Relaxed structures: Im-3m Fe(100) on Pnma Cr3C2(001)

2 cells of Fe(100) on 1 of Cr3C2(001), with [001] along [010]; the film is strained by −2.3% and −4.9% in the plane and +3.9% along its normal. The learned potential PET-MAD placed the film on the substrate, for up to three pairs of terminations. DFT then relaxed up to 6 Å on each side of the interface, with the rest of the substrate held and the rest of the film rigid, and the same atoms of each slab alone.

The interface (C8Cr12Fe18), relaxed in r2SCAN+rVV10:
38
Lattice="2.7898 0 0 0 5.4321 0 0 0 38.4" pbc="T T F"
C 2.088 3.154 7.532
Cr 0.694 1.8 7.693
Cr 0.695 4.395 8.075
C 2.09 0.463 8.263
Cr 2.092 2.804 9.621
Cr 0.694 0.763 9.837
C 0.697 4.19 10.066
C 2.091 1.323 11.2
Cr 2.09 4.733 11.42
Cr 0.695 2.659 11.798
C 0.696 4.886 12.974
Cr 2.091 1.004 13.252
Cr 2.091 3.725 13.804
C 0.696 2.177 14.072
Cr 0.696 5.356 15.268
Cr 2.091 2.01 15.614
C 2.089 4.018 15.927
C 0.698 1.412 16.943
Cr 0.694 3.397 17.136
Cr 2.095 0.098 17.489
Fe 0.71 1.664 19.051
Fe 0.717 4.279 19.255
Fe 2.11 0.296 20.656
Fe 2.111 2.943 20.7
Fe 0.716 1.601 22.177
Fe 0.716 4.334 22.155
Fe 2.111 0.247 23.66
Fe 2.111 2.968 23.655
Fe 0.717 1.607 25.155
Fe 0.717 4.323 25.155
Fe 2.112 0.249 26.638
Fe 2.112 2.965 26.638
Fe 0.717 1.607 28.122
Fe 0.717 4.323 28.122
Fe 2.112 0.249 29.605
Fe 2.112 2.965 29.605
Fe 0.717 1.607 31.089
Fe 0.717 4.323 31.089

The strained slab of Im-3m Fe(100) alone (Fe18), relaxed in r2SCAN+rVV10:
18
Lattice="2.7898 0 0 0 5.4321 0 0 0 25.6" pbc="T T F"
Fe 0.727 1.568 6.852
Fe 0.727 4.284 6.852
Fe 2.122 0.21 8.325
Fe 2.122 2.926 8.325
Fe 0.727 1.568 9.825
Fe 0.727 4.284 9.825
Fe 2.122 0.21 11.313
Fe 2.122 2.926 11.313
Fe 0.727 1.568 12.8
Fe 0.727 4.284 12.8
Fe 2.122 0.21 14.284
Fe 2.122 2.926 14.284
Fe 0.727 1.568 15.767
Fe 0.727 4.284 15.767
Fe 2.122 0.21 17.251
Fe 2.122 2.926 17.251
Fe 0.727 1.568 18.734
Fe 0.727 4.284 18.734

The interface (C8Cr12Fe18), relaxed in r2SCAN+rVV10:
38
Lattice="2.7898 0 0 0 5.4321 0 0 0 38.4" pbc="T T F"
Cr 0.7 5.384 7.605
Cr 2.088 1.985 7.78
C 2.094 4.061 8.03
C 0.695 1.438 9.059
Cr 0.698 3.42 9.272
Cr 2.093 0.064 9.66
C 2.093 3.276 10.839
Cr 0.698 1.73 11.106
Cr 0.697 4.431 11.645
C 2.093 0.556 11.91
Cr 2.093 2.814 13.094
Cr 0.698 0.72 13.459
C 0.698 4.141 13.688
C 2.093 1.283 14.79
Cr 2.093 4.705 15.043
Cr 0.698 2.617 15.296
C 0.698 4.848 16.558
Cr 2.093 0.881 16.985
C 0.698 2.238 17.202
Cr 2.093 3.638 17.391
Fe 0.698 5.044 18.934
Fe 0.698 2.235 19.098
Fe 2.093 0.905 20.529
Fe 2.093 3.677 20.481
Fe 0.698 2.299 21.974
Fe 0.698 4.994 21.995
Fe 2.093 0.933 23.47
Fe 2.093 3.643 23.476
Fe 0.698 2.288 24.965
Fe 0.698 5.004 24.965
Fe 2.093 0.93 26.448
Fe 2.093 3.646 26.448
Fe 0.698 2.288 27.932
Fe 0.698 5.004 27.932
Fe 2.093 0.93 29.416
Fe 2.093 3.646 29.416
Fe 0.698 2.288 30.899
Fe 0.698 5.004 30.899
